Relaxed structures: K2Cd3Te4

In K2Cd3Te4 at 1 GPa, every Cd atom was replaced by Zn or Hg. Each began in the structure of K2Cd3Te4, and the atoms and the lattice relaxed at 1 GPa within its symmetry.

K2Cd3Te4 (P-43m), at 1 GPa, relaxed in PBEsol (Quantum ESPRESSO):
{"group": "P-43m", "cell": {"a": 6.949}, "sites": [["Cd", "3d", 0, 0, 0.5], ["K", "1a", 0, 0, 0], ["K", "1b", 0.5, 0.5, 0.5], ["Te", "4e", 0.2452, 0.2452, 0.2452]]}

K2Zn3Te4 (P-43m), at 1 GPa, relaxed in PBEsol (Quantum ESPRESSO):
{"group": "P-43m", "cell": {"a": 6.739}, "sites": [["K", "1a", 0, 0, 0], ["K", "1b", 0.5, 0.5, 0.5], ["Te", "4e", 0.2443, 0.2443, 0.2443], ["Zn", "3d", 0, 0, 0.5]]}

K2Hg3Te4 (P-43m), at 1 GPa, relaxed in PBEsol (Quantum ESPRESSO) (doubtful):
{"group": "P-43m", "cell": {"a": 6.956}, "sites": [["Hg", "3d", 0, 0, 0.5], ["K", "1a", 0, 0, 0], ["K", "1b", 0.5, 0.5, 0.5], ["Te", "4e", 0.2453, 0.2453, 0.2453]]}
